Relaxed surfaces of Tb3B4Mg2 (P-3m1)

Miller indices refer to the conventional cell with roughly a = 3.3 Å, c = 15.9 Å. A slab's termination, or an adsorbate's site, needn't be the most stable one. Unless it was free, the lattice is the bulk crystal's, which may come from another functional.

A (0001) slab (4 B, 2 Mg and 3 Tb atoms), relaxed in r2SCAN+rVV10 with the first 4 atoms held:
9
Lattice="3.2906 0 0 -1.6453 2.8497 0 0 0 28.5322" pbc="T T F"
Tb 0 0 11.505
B 1.645 0.95 13.465
B 0 1.9 13.475
Tb 0 0 15.319
Tb 0 0 7.672
B 1.645 0.95 9.54
B 0 1.9 9.54
Mg 0 1.9 18.287
Mg 1.645 0.95 20.861

A (01-13) slab (20 B, 10 Mg and 15 Tb atoms), relaxed in r2SCAN+rVV10:
45
Lattice="3.2906 0 0 -1.6453 18.2364 0 0 0 26.9665" pbc="T T F"
Tb 0 11.207 7.311
B 1.645 12.842 8.099
Mg 1.645 8.15 8.279
Tb 1.645 15.427 8.399
Mg 0 5.182 8.693
B 0 17.433 8.75
B 0 13.282 8.795
Tb 1.645 1.719 8.994
B 1.645 17.927 9.323
Tb 1.645 12.041 10.407
B 0 14.19 10.359
Mg 0 9.116 10.791
B 0 0.775 10.864
Mg 1.645 6.467 11.104
Tb 0 16.758 11.11
B 1.645 14.634 11.177
Tb 0 3.31 11.486
B 1.645 1.259 11.646
Tb 0 13.486 12.896
B 1.645 15.568 12.887
B 1.645 2.213 13.262
Mg 1.645 10.443 13.321
Tb 0 0 13.483
Mg 0 7.793 13.646
B 0 16.023 13.705
B 0 2.669 14.079
Tb 1.645 4.75 14.071
B 0 16.977 15.321
Tb 1.645 14.926 15.481
B 0 3.602 15.79
Tb 1.645 1.478 15.856
Mg 0 11.77 15.862
B 1.645 17.461 16.103
Mg 1.645 9.121 16.176
B 1.645 4.047 16.608
Tb 0 6.195 16.559
B 0 0.31 17.643
Tb 0 16.517 17.972
B 1.645 0.803 18.217
B 1.645 4.954 18.172
Mg 1.645 13.054 18.274
Tb 0 2.809 18.567
Mg 0 10.086 18.688
B 0 5.395 18.868
Tb 1.645 7.029 19.656

A (01-12) slab (16 B, 8 Mg and 12 Tb atoms), relaxed in r2SCAN+rVV10:
36
Lattice="3.2906 0 0 0 17.0868 0 0 0 26.2679" pbc="T T F"
Tb 0 12.385 7.074
Mg 1.645 9.576 8.053
B 1.645 13.619 8.343
B 0 13.905 9.115
Tb 1.645 16.072 9.05
B 0 0.902 9.673
Tb 0 3.366 10.23
B 1.645 1.316 10.3
Mg 1.645 6.65 10.318
Tb 1.645 12.387 10.464
Mg 0 9.353 10.63
B 0 14.517 10.805
B 1.645 14.825 11.678
Tb 0 16.959 11.907
B 1.645 2.194 11.951
B 0 2.545 12.797
Tb 1.645 4.585 13.016
Mg 0 7.634 13.113
Mg 1.645 10.404 13.155
Tb 0 13.452 13.252
B 1.645 15.493 13.471
B 0 15.844 14.317
Tb 1.645 1.078 14.361
B 0 3.212 14.59
B 1.645 3.521 15.463
Mg 1.645 8.684 15.638
Tb 0 5.651 15.804
Mg 0 11.387 15.95
Tb 1.645 14.671 16.038
B 0 16.722 15.968
B 1.645 0.049 16.595
Tb 0 1.966 17.218
B 1.645 4.133 17.153
B 0 4.418 17.925
Mg 0 8.461 18.215
Tb 1.645 5.652 19.194

A (11-23) slab (28 B, 14 Mg and 21 Tb atoms), relaxed in r2SCAN+rVV10:
63
Lattice="5.6995 0 0 2.8497 16.8475 0 0 0 27.0538" pbc="T T F"
Tb 5.721 11.975 7.622
B 3.684 13.271 8.49
B 7.719 13.28 8.485
Tb 5.704 15.293 8.64
Mg 6.256 8.364 8.69
Tb 2.846 11.049 9.332
Tb 2.838 1.896 9.383
Mg 1.63 5.368 9.394
B 0.829 0.245 9.513
B 4.878 0.244 9.516
B 4.771 12.926 9.86
B 6.629 12.924 9.865
Mg 3.485 7.772 10.14
Tb 2.854 14.812 10.388
Mg 4.526 4.894 10.691
Tb 5.68 10.674 10.868
B 4.781 16.723 10.865
B 6.632 16.719 10.858
Tb 5.71 1.756 11.362
B 3.793 12.448 11.448
B 7.592 12.453 11.446
Mg 6.405 7.379 11.736
Tb 5.702 14.395 11.933
Mg 1.916 4.461 12.257
Tb 2.828 10.208 12.509
B 3.808 16.311 12.487
B 7.614 16.315 12.491
Tb 2.877 1.291 12.873
B 4.755 12.033 13.01
B 6.624 12.026 13.009
Mg 3.643 6.935 13.235
Tb 2.85 13.955 13.527
Mg 4.906 4.128 13.819
B 4.775 15.885 14.045
B 6.644 15.878 14.043
Tb 5.673 9.773 14.181
Tb 5.721 0.855 14.544
B 3.785 11.595 14.562
B 7.591 11.6 14.567
Mg 6.633 6.602 14.797
Tb 5.697 13.516 15.121
Mg 2.144 3.684 15.318
B 3.807 15.458 15.607
B 7.606 15.462 15.606
Tb 2.84 9.307 15.691
Tb 2.869 0.389 16.186
B 4.767 11.192 16.196
B 6.618 11.188 16.189
Mg 4.023 6.169 16.363
Tb 2.846 13.099 16.666
Mg 5.064 3.291 16.914
B 4.77 14.987 17.189
B 6.628 14.984 17.193
B 2.02 10.818 17.541
B 3.671 10.819 17.537
Tb 0.004 0.015 17.721
Mg 1.22 5.695 17.66
Tb 5.711 9.167 17.671
Mg 2.293 2.699 18.364
Tb 5.695 12.618 18.414
B 3.68 14.631 18.569
B 7.715 14.64 18.564
Tb 5.678 15.935 19.432

A (10-14) slab (20 B, 10 Mg and 15 Tb atoms), relaxed in r2SCAN+rVV10 with the first 11 atoms held:
45
Lattice="3.2906 0 0 0 19.7335 0 0 0 25.5104" pbc="T T F"
B 0 13.736 10.842
B 1.645 17.501 12.342
B 0 12.646 12.398
Tb 0 19.555 12.632
Mg 0 6.525 12.721
Mg 0 3.332 12.789
Tb 1.645 14.795 12.755
Tb 0 10.035 12.878
B 0 16.944 13.112
B 1.645 12.089 13.168
B 0 15.855 14.669
Tb 0 2.862 7.52
B 1.645 1.084 7.998
Tb 1.645 18.167 7.986
Mg 0 6.508 8.149
B 0 16.069 8.096
Mg 0 9.771 8.208
Tb 0 13.524 8.186
B 0 0.537 8.607
B 1.645 15.526 8.612
B 0 19.157 10.039
B 1.645 14.296 10.094
Mg 1.645 4.872 10.305
Tb 1.645 1.538 10.413
Mg 1.645 8.113 10.399
Tb 1.645 11.715 10.492
Tb 0 16.507 10.501
B 1.645 18.606 10.785
B 1.645 10.984 14.725
Tb 0 13.083 15.009
Tb 1.645 17.875 15.018
Mg 1.645 1.744 15.111
Tb 1.645 8.319 15.097
Mg 1.645 4.985 15.205
B 1.645 15.294 15.417
B 0 10.434 15.472
B 0 9.319 16.903
B 1.645 14.064 16.898
Mg 0 0.086 17.303
Tb 0 16.066 17.325
Mg 0 3.349 17.361
B 0 13.521 17.415
B 1.645 8.773 17.512
Tb 1.645 11.423 17.525
Tb 0 6.995 17.991

A (1 0 -1 12) slab (36 B, 18 Mg and 27 Tb atoms), relaxed in r2SCAN+rVV10 with the first 50 atoms held:
81
Lattice="3.2906 0 0 0 37.8009 0 0 0 30.5166" pbc="T T F"
B 1.645 10.325 11.935
Tb 1.645 14.598 12.09
B 1.645 18.871 12.244
Tb 0 5.239 12.282
B 0 9.462 12.331
Mg 1.645 29.514 12.547
Mg 0 34.905 12.846
B 0 7.747 13.149
B 1.645 17.157 13.062
Tb 1.645 21.38 13.112
Tb 0 12.02 13.304
Tb 1.645 2.661 13.496
B 1.645 6.884 13.546
B 0 16.293 13.459
Mg 0 26.936 13.762
Mg 1.645 32.327 14.06
B 0 14.579 14.277
Tb 0 18.802 14.326
B 1.645 5.169 14.364
Tb 1.645 9.442 14.518
Tb 0 0.083 14.711
B 1.645 13.715 14.673
B 0 4.306 14.76
Mg 1.645 24.358 14.976
Mg 0 29.749 15.275
B 1.645 12.001 15.491
Tb 1.645 16.224 15.54
B 0 2.591 15.578
Tb 0 6.864 15.733
B 0 11.137 15.887
Tb 1.645 35.306 15.925
B 1.645 1.728 15.974
Mg 0 21.78 16.191
Mg 1.645 27.171 16.489
B 0 9.423 16.705
B 1.645 0.013 16.792
Tb 0 13.646 16.755
Tb 1.645 4.286 16.947
B 1.645 8.559 17.102
Tb 0 32.727 17.139
B 0 36.951 17.189
Mg 1.645 19.202 17.405
Mg 0 24.593 17.703
B 1.645 6.844 17.92
Tb 1.645 11.068 17.969
B 0 35.236 18.007
Tb 0 1.708 18.161
B 0 5.981 18.316
Tb 1.645 30.149 18.354
B 1.645 34.373 18.403
Mg 1.645 1.486 8.059
Tb 1.645 13.17 8.672
Mg 0 36.841 8.998
Mg 1.645 4.45 9.373
Tb 0 10.431 9.793
B 1.645 15.423 9.806
B 0 14.695 10.01
Mg 1.645 34.429 10.172
Mg 0 2.038 10.58
B 0 12.887 10.734
Tb 0 17.299 10.762
Tb 1.645 7.776 11.04
B 1.645 12.03 11.1
Mg 0 31.977 11.351
Mg 1.645 37.382 11.654
B 0 19.653 12.091
Mg 1.645 22.168 18.753
B 0 4.242 19.143
B 1.645 32.643 19.138
Tb 0 8.49 19.211
Tb 1.645 36.915 19.279
B 0 31.854 19.351
B 1.645 3.394 19.56
B 1.645 1.681 20.357
Tb 1.645 5.904 20.426
B 0 0.82 20.706
Tb 0 34.216 20.668
B 0 36.818 21.387
B 1.645 36.088 21.58
Tb 0 3.267 21.69
Tb 1.645 0.504 22.764

A (10-13) slab (20 B, 10 Mg and 15 Tb atoms), relaxed in r2SCAN+rVV10:
45
Lattice="3.2906 0 0 1.6453 18.2364 0 0 0 27.4913" pbc="T T F"
Tb 1.645 1.707 7.611
Mg 1.645 5.225 7.862
B 3.291 0.065 8.381
Tb 1.645 15.707 8.668
B 3.291 13.696 9.015
B 3.291 17.843 9.072
Tb 3.291 11.184 9.29
Mg 3.291 7.375 9.595
B 1.645 13.206 9.588
Mg 3.291 4.033 10.172
B 3.291 16.934 10.638
Tb 3.291 0.811 10.713
B 1.645 12.127 11.131
Tb 3.291 14.37 11.378
B 1.645 16.482 11.452
Tb 1.645 9.586 11.741
B 3.291 11.635 11.91
Mg 1.645 6.01 12.059
Mg 1.645 2.838 12.859
B 1.645 15.562 13.16
Tb 3.291 17.638 13.182
B 3.291 10.691 13.523
Tb 1.645 12.893 13.746
B 3.291 15.094 13.968
Tb 3.291 8.147 14.31
B 1.645 10.223 14.331
Mg 3.291 4.71 14.632
Mg 3.291 1.539 15.432
B 3.291 14.15 15.582
Tb 1.645 16.199 15.751
B 1.645 9.303 16.039
Tb 3.291 11.415 16.114
B 1.645 13.658 16.36
Tb 1.645 6.738 16.778
B 3.291 8.851 16.854
Mg 1.645 3.515 17.319
Mg 1.645 0.174 17.896
B 1.645 12.579 17.904
Tb 3.291 14.601 18.201
B 3.291 7.942 18.419
B 3.291 12.089 18.476
Tb 1.645 10.078 18.823
B 1.645 7.484 19.11
Mg 3.291 2.323 19.63
Tb 3.291 5.842 19.88

A (11-20) slab (28 B, 14 Mg and 21 Tb atoms), relaxed in r2SCAN+rVV10:
63
Lattice="5.6995 0 0 0 16.1082 0 0 0 25.2518" pbc="T T F"
Tb 5.68 3.548 7.433
Tb 0.02 12.56 7.433
Tb 0 0 7.546
B 2.011 1.976 7.931
B 3.666 1.978 7.936
Mg 1.942 6.774 7.907
Mg 3.757 9.334 7.907
B 2.034 14.13 7.936
B 3.689 14.133 7.931
B 0.919 1.952 9.329
B 4.764 1.959 9.334
Mg 4.831 6.682 9.28
Mg 0.868 9.426 9.28
B 0.935 14.149 9.334
B 4.78 14.156 9.329
Tb 2.85 0 9.364
Tb 2.836 3.888 9.363
Tb 2.863 12.22 9.363
Tb 0.004 3.838 10.911
Tb 5.696 12.27 10.911
Tb 0 0 10.965
B 1.899 1.985 11.015
B 3.797 1.98 11.011
Mg 1.925 6.815 11.041
Mg 3.774 9.293 11.041
B 1.902 14.129 11.011
B 3.801 14.123 11.015
Tb 2.85 0 12.626
B 0.935 1.972 12.626
B 4.764 1.978 12.626
Tb 2.853 3.857 12.626
Mg 4.796 6.722 12.626
Mg 0.903 9.387 12.626
Tb 2.847 12.251 12.626
B 0.935 14.13 12.626
B 4.764 14.136 12.626
B 1.899 1.985 14.237
B 3.797 1.98 14.241
Mg 1.925 6.815 14.211
Mg 3.774 9.293 14.211
B 1.902 14.129 14.241
B 3.801 14.123 14.237
Tb 0 0 14.287
Tb 0.004 3.838 14.341
Tb 5.696 12.27 14.341
Tb 2.85 0 15.888
B 0.919 1.952 15.923
B 4.764 1.959 15.918
Tb 2.836 3.888 15.889
Tb 2.863 12.22 15.889
B 0.935 14.149 15.918
B 4.78 14.156 15.923
Mg 4.831 6.682 15.972
Mg 0.868 9.426 15.972
B 2.011 1.976 17.321
B 3.666 1.978 17.316
Mg 1.942 6.774 17.344
Mg 3.757 9.334 17.344
B 2.034 14.13 17.316
B 3.689 14.133 17.321
Tb 0 0 17.706
Tb 5.68 3.548 17.819
Tb 0.02 12.56 17.819

A (0 1 -1 11) slab (32 B, 16 Mg and 24 Tb atoms), relaxed in r2SCAN+rVV10 with the first 42 atoms held:
72
Lattice="3.2906 0 0 -1.6453 35.2438 0 0 0 30.1172" pbc="T T F"
Mg 1.645 9.009 12.144
B 0 25.054 12.095
B 1.645 25.894 12.538
Tb 1.645 30.174 12.522
B 1.645 34.454 12.506
B 1.645 0.051 12.949
Mg 0 16.096 12.9
Tb 1.645 4.278 13.037
Tb 1.645 23.362 13.31
Mg 0 11.543 13.447
B 1.645 27.588 13.398
B 1.645 1.745 13.809
B 0 28.429 13.84
Tb 0 32.709 13.825
Mg 1.645 18.631 14.202
B 0 2.586 14.251
Tb 0 6.813 14.339
Tb 0 25.896 14.612
Mg 1.645 14.078 14.749
B 0 30.123 14.7
Tb 0 0 15.127
B 0 4.28 15.111
B 1.645 30.964 15.143
Mg 0 21.166 15.505
B 1.645 5.121 15.554
Tb 1.645 9.347 15.642
Tb 1.645 28.431 15.915
B 1.645 32.658 16.003
Mg 0 16.613 16.052
Tb 1.645 2.535 16.429
B 1.645 6.815 16.414
B 0 33.498 16.445
Mg 1.645 23.7 16.807
B 0 7.655 16.856
Tb 0 11.882 16.944
Tb 0 30.966 17.217
B 0 35.192 17.305
Mg 1.645 19.147 17.354
B 0 0.789 17.748
Tb 0 5.069 17.732
B 0 9.349 17.716
B 1.645 10.19 18.159
Mg 0 6.22 7.918
Mg 1.645 8.672 9.038
Tb 1.645 31.73 9.158
Mg 1.645 4.049 9.565
B 1.645 29.431 10.211
Mg 0 11.119 10.326
B 0 30.16 10.434
Tb 0 34.448 10.361
Mg 0 6.576 10.935
Tb 0 27.517 11.073
B 0 31.942 11.219
Mg 1.645 13.62 11.604
B 1.645 32.782 11.612
Tb 0 1.762 11.723
Mg 0 21.591 18.5
Tb 1.645 33.492 18.549
B 0 2.498 18.629
Tb 1.645 7.616 18.939
Tb 1.645 14.401 18.852
B 1.645 11.835 18.964
B 1.645 3.331 19.071
B 0 12.604 19.27
Tb 1.645 0.791 19.855
B 1.645 5.011 19.928
B 0 5.858 20.308
Tb 0 10.232 20.459
B 0 7.618 21.044
Tb 0 3.382 21.201
B 1.645 8.345 21.274
Tb 1.645 6.097 22.378

A (0 1 -1 11) slab (48 B, 24 Mg and 36 Tb atoms), relaxed in r2SCAN+rVV10 with the first 44 atoms held:
108
Lattice="3.2906 0 0 -1.6453 35.2438 0 0 0 35.3272" pbc="T T F"
Tb 0 25.896 14.612
Mg 1.645 14.078 14.749
B 0 30.123 14.7
Tb 0 0 15.127
B 0 4.28 15.111
B 1.645 30.964 15.143
Mg 0 21.166 15.505
B 1.645 5.121 15.554
Tb 1.645 9.347 15.642
Tb 1.645 28.431 15.915
B 1.645 32.658 16.003
Mg 0 16.613 16.052
Tb 1.645 2.535 16.429
B 1.645 6.815 16.414
B 0 33.498 16.445
Mg 1.645 23.7 16.807
B 0 7.655 16.856
Tb 0 11.882 16.944
Tb 0 30.966 17.217
B 0 35.192 17.305
Mg 1.645 19.147 17.354
B 0 0.789 17.748
Tb 0 5.069 17.732
B 0 9.349 17.716
Mg 0 26.235 18.11
B 1.645 10.19 18.159
Tb 1.645 14.417 18.247
Tb 1.645 33.5 18.52
B 0 2.483 18.608
Mg 0 21.682 18.657
Tb 1.645 7.604 19.034
B 1.645 11.884 19.019
B 1.645 3.324 19.05
Mg 1.645 28.77 19.412
B 0 12.725 19.461
Tb 0 16.951 19.549
Tb 1.645 0.791 19.822
B 1.645 5.018 19.91
Mg 1.645 24.217 19.959
Tb 0 10.139 20.337
B 0 14.419 20.321
B 0 5.859 20.353
Mg 0 31.304 20.715
B 1.645 15.259 20.764
Mg 0 6.315 7.955
Mg 1.645 8.764 9.076
Tb 1.645 31.688 9.181
Mg 1.645 4.136 9.589
Mg 0 11.215 10.327
B 1.645 29.425 10.279
Tb 0 34.414 10.341
B 0 30.153 10.498
Mg 0 6.678 10.972
Tb 0 27.539 11.101
B 0 31.922 11.232
Mg 1.645 13.691 11.601
B 1.645 32.769 11.611
Tb 0 1.758 11.713
Mg 1.645 9.161 12.195
B 0 25.163 12.288
B 1.645 34.447 12.463
B 1.645 25.933 12.598
Tb 1.645 30.167 12.613
Tb 1.645 23.371 12.72
B 1.645 0.032 12.914
Mg 0 16.163 12.908
Tb 1.645 4.278 13.019
B 1.645 27.593 13.386
Mg 0 11.625 13.471
B 1.645 1.734 13.797
B 0 28.422 13.822
Tb 0 32.721 13.809
Mg 1.645 18.723 14.147
B 0 2.578 14.243
Tb 0 6.823 14.347
Tb 1.645 19.521 20.823
Tb 0 3.301 21.144
B 0 7.562 21.226
Mg 0 26.521 21.391
B 1.645 16.97 21.583
B 1.645 8.407 21.659
Tb 1.645 12.678 21.653
B 0 17.818 22.005
Tb 0 22.111 22.024
Mg 1.645 33.766 22.042
Tb 1.645 5.856 22.441
B 1.645 10.104 22.535
Mg 1.645 29.031 22.597
Tb 0 15.227 22.937
B 0 19.55 22.883
B 0 10.952 22.971
B 1.645 20.379 23.305
Mg 0 31.537 23.714
Tb 0 8.406 23.762
B 0 12.665 23.846
Tb 1.645 24.591 24.034
Tb 1.645 17.805 24.102
B 1.645 22.029 24.07
B 1.645 13.503 24.283
B 0 22.786 24.382
Tb 1.645 10.961 25.077
B 1.645 15.2 25.123
B 0 16.053 25.492
Tb 0 20.437 25.591
B 0 17.826 26.209
Tb 0 13.578 26.411
B 1.645 18.554 26.43
Tb 1.645 16.314 27.557

A (12-33) slab (40 B, 20 Mg and 30 Tb atoms), relaxed in r2SCAN+rVV10:
90
Lattice="8.7061 0 0 -0.6219 16.4291 0 0 0 25.5213" pbc="T T F"
Tb 0.065 12.587 7.366
Tb 5.656 16.045 7.953
Mg 6.975 9.529 8.122
B 1.996 14.002 8.094
Tb 3.167 3.219 8.158
Tb 5.545 12.536 8.304
B 3.582 14.201 8.26
Mg 5.28 6.65 8.384
B 8.168 1.654 8.456
B 1.044 1.796 8.566
B 7.494 14.097 8.862
Mg 3.899 9.358 9.016
Tb 2.41 16.33 8.957
B 4.998 1.685 9.181
B 0.648 14.19 9.189
Tb -0.063 3.907 9.337
Mg 2.163 6.673 9.251
B 6.782 1.833 9.398
B 4.405 14.431 9.811
Mg 0.794 9.554 9.917
Tb 2.58 12.408 9.855
B 1.853 2.069 10.141
B 6.238 14.464 10.115
Tb -0.597 16.357 10.147
Mg 7.641 7.057 10.266
Tb 5.577 3.942 10.36
B 3.743 2.082 10.462
Tb 8.082 12.598 10.762
B 1.275 14.57 10.88
Mg 6.18 9.767 11.062
Tb 5.604 0.204 11.186
B 7.473 2.25 11.171
B 3.123 14.657 11.237
Mg 4.475 7.156 11.408
B 0.618 2.326 11.522
Tb 2.498 4.213 11.45
Tb 4.992 12.88 11.847
B 6.857 14.757 11.921
Mg 3.062 9.913 12.119
Tb 2.481 0.421 12.24
B 4.353 2.474 12.208
B 0.006 14.818 12.271
Mg 1.286 7.355 12.406
B 6.2 2.515 12.547
Tb 8.062 4.423 12.547
Tb 1.888 13.065 12.975
B 3.75 14.973 12.975
Mg -0.042 10.133 13.115
Tb 8.091 0.638 13.281
B 1.238 2.67 13.251
B 5.597 15.014 13.313
Mg 6.888 7.575 13.402
B 3.092 2.731 13.601
Tb 4.958 4.609 13.674
B 0.626 15.162 14
Mg 5.475 10.333 14.113
Tb 7.451 13.275 14.071
Tb 4.967 0.855 14.336
B 6.827 2.831 14.284
B 2.477 15.238 14.351
Mg 3.769 7.722 14.459
B -0.031 2.918 14.641
Tb 1.868 4.89 14.759
B 6.207 15.407 15.059
Tb 4.373 13.547 15.161
Mg 2.309 10.432 15.256
Tb 1.84 1.131 15.374
B 3.711 3.024 15.407
B 8.097 15.419 15.381
Mg 0.45 7.934 15.604
B 5.545 3.057 15.711
Tb 7.37 5.081 15.666
B 3.168 15.656 16.123
Tb 1.306 13.581 16.184
B 0.596 3.298 16.332
Mg 7.786 10.815 16.27
B 4.951 15.804 16.34
Mg 6.051 8.131 16.506
Tb 7.54 1.158 16.565
B 2.456 3.392 16.659
B 0.2 15.692 16.955
Mg 4.67 10.839 17.137
B 1.782 15.834 17.065
Tb 4.405 4.952 17.217
B 6.368 3.287 17.261
B 7.954 3.486 17.428
Mg 2.975 7.959 17.399
Tb 6.783 14.269 17.363
Tb 4.294 1.444 17.568
Tb 1.179 4.901 18.155

A (21-31) slab (40 B, 20 Mg and 30 Tb atoms), relaxed in r2SCAN+rVV10:
90
Lattice="8.7061 0 0 3.1093 16.1442 0 0 0 26.6927" pbc="T T F"
Tb 8.786 3.594 7.692
Tb 5.657 0.344 8.492
B 2 2.371 8.545
B 3.601 2.186 8.746
Tb 5.546 3.882 8.714
Mg 2.32 6.933 8.721
Tb 5.624 12.933 8.819
Mg 4.118 9.547 9.114
B 10.665 14.498 9.073
B 3.543 14.372 9.18
B 7.487 2.292 9.35
Mg 7.879 6.628 9.391
Tb 2.414 0.098 9.515
B 0.655 2.228 9.686
B 7.498 14.467 9.807
Mg 9.557 9.292 9.96
B 9.283 14.332 10.031
Tb 2.455 12.298 10.055
B 4.411 2.022 10.305
Tb 2.578 4.028 10.262
B 6.241 1.986 10.609
Mg 4.802 6.662 10.562
Tb 8.114 0.111 10.718
B 4.346 14.128 10.778
Mg 6.557 9.197 10.851
Tb 8.074 12.269 11.059
B 6.237 14.126 11.095
Tb 8.082 3.843 11.21
B 1.272 1.92 11.381
B 3.13 1.848 11.743
Mg 1.322 6.65 11.79
B 9.967 13.982 11.821
Tb 8.094 16.016 11.76
Mg 3.207 9.055 11.918
Tb 5.003 12.008 12.131
B 3.114 13.916 12.172
Tb 5.014 3.624 12.29
B 6.863 1.771 12.443
B 8.706 1.715 12.793
Mg 6.929 6.49 12.801
Tb 4.973 15.839 12.816
B 6.84 13.799 12.852
Mg 8.698 9.063 13.042
B 8.69 13.756 13.197
Tb 10.562 11.862 13.273
Tb 1.875 3.491 13.42
B 3.747 1.598 13.495
Mg 3.739 6.29 13.651
B 5.597 1.554 13.84
Mg 5.509 8.864 13.891
B 3.731 13.639 13.9
Tb 10.574 15.659 13.877
B 5.574 13.583 14.25
Tb 7.423 11.729 14.403
B 0.617 1.437 14.52
Tb 7.434 3.345 14.562
Mg 9.23 6.298 14.775
B 2.47 1.372 14.872
Mg 2.409 8.704 14.902
Tb 7.453 15.482 14.933
B 9.308 13.506 14.95
B 11.165 13.434 15.312
Tb 4.356 11.511 15.483
B 6.2 1.228 15.598
Tb 4.364 3.085 15.633
Mg 5.88 6.157 15.842
B 8.091 1.226 15.914
Tb 4.323 15.243 15.975
Mg 7.635 8.691 16.131
B 6.196 13.368 16.084
Tb 9.859 11.326 16.431
B 8.026 13.332 16.388
Tb 1.276 3.056 16.638
B 3.154 1.022 16.661
Mg 2.88 6.062 16.732
B 4.94 0.887 16.886
B 3.076 13.125 17.007
Tb 10.023 15.255 17.178
Mg 4.558 8.725 17.302
B 4.95 13.061 17.343
B 8.894 0.982 17.512
B 1.772 0.856 17.619
Mg 8.32 5.807 17.579
Tb 6.813 2.421 17.874
B 8.836 13.168 17.947
Mg 10.117 8.421 17.972
Tb 6.891 11.472 17.978
B 10.437 12.983 18.148
Tb 6.78 15.01 18.201
Tb 3.652 11.759 19.001

A (12-32) slab (40 B, 20 Mg and 30 Tb atoms), relaxed in r2SCAN+rVV10:
90
Lattice="8.7061 0 0 2.4875 16.2517 0 0 0 26.1123" pbc="T T F"
Tb 8.75 12.523 7.544
Mg 6.888 9.487 7.976
Tb 5.647 15.96 8.224
B 10.688 13.916 8.317
Tb 8.753 3.298 8.508
Tb 5.528 12.431 8.494
B 3.568 14.105 8.499
B 5.052 1.721 8.774
Mg 3.786 9.27 8.833
B 6.633 1.867 8.889
Mg 1.768 6.682 8.95
B 7.48 13.995 9.087
Tb 11.105 16.22 9.231
B 9.338 14.081 9.412
B 1.883 1.734 9.502
B 3.669 1.881 9.728
Tb 5.513 3.951 9.72
Mg 7.466 6.884 9.814
Mg 9.339 9.486 9.826
Tb 2.56 12.27 10.025
B 4.396 14.297 10.047
B 6.226 14.325 10.355
Tb 8.1 16.219 10.43
B 7.443 2.103 10.471
Tb 2.461 3.954 10.74
B 0.628 2.1 10.79
Mg 4.305 6.987 10.881
Mg 6.082 9.651 10.947
Tb 8.058 12.459 10.95
B 9.971 14.418 11.111
Tb 2.488 0.213 11.476
B 4.364 2.252 11.515
B 3.115 14.491 11.471
Tb 8.09 4.221 11.814
B 6.213 2.323 11.861
Mg 1.206 7.156 12.012
Mg 3.042 9.709 12.049
Tb 4.976 12.705 12.062
B 6.852 14.572 12.17
Tb 8.077 0.407 12.529
B 1.241 2.456 12.547
B 8.704 14.627 12.516
B 3.1 2.485 12.889
Tb 4.966 4.391 12.957
Mg 6.864 7.327 13.019
Mg 8.682 9.924 13.093
Tb 10.58 12.86 13.156
B 3.741 14.766 13.224
Tb 4.982 0.592 13.583
B 6.843 2.624 13.596
B 5.6 14.795 13.566
B 8.695 2.679 13.942
Tb 1.864 4.546 14.051
Mg 3.799 7.542 14.064
Mg 5.634 10.095 14.1
Tb 7.456 13.03 14.299
B 9.334 14.928 14.251
Tb 1.865 0.786 14.637
B 3.726 2.76 14.641
B 2.477 14.999 14.597
B 5.576 2.833 15.002
Tb 7.489 4.793 15.163
Mg 9.464 7.6 15.165
Mg 2.536 10.264 15.231
B 6.213 15.151 15.322
Tb 4.38 13.297 15.373
B 8.104 15.148 15.642
Tb 7.446 1.032 15.682
B 0.614 2.926 15.758
B 2.444 2.954 16.065
Tb 4.281 4.981 16.087
Mg 6.207 7.765 16.286
Mg 8.081 10.367 16.298
Tb 10.034 13.3 16.393
B 3.171 15.37 16.385
B 4.957 15.517 16.61
B 6.208 3.17 16.701
Tb 4.441 1.032 16.881
B 8.067 3.256 17.025
Mg 5.072 10.569 17.162
B 8.913 15.384 17.223
Mg 3.054 7.981 17.279
B 10.495 15.53 17.338
B 3.272 3.146 17.613
Tb 1.313 4.821 17.619
Tb 6.793 13.953 17.604
B 4.858 3.335 17.795
Tb 1.194 1.291 17.888
Mg 8.658 7.764 18.136
Tb 6.797 4.728 18.569
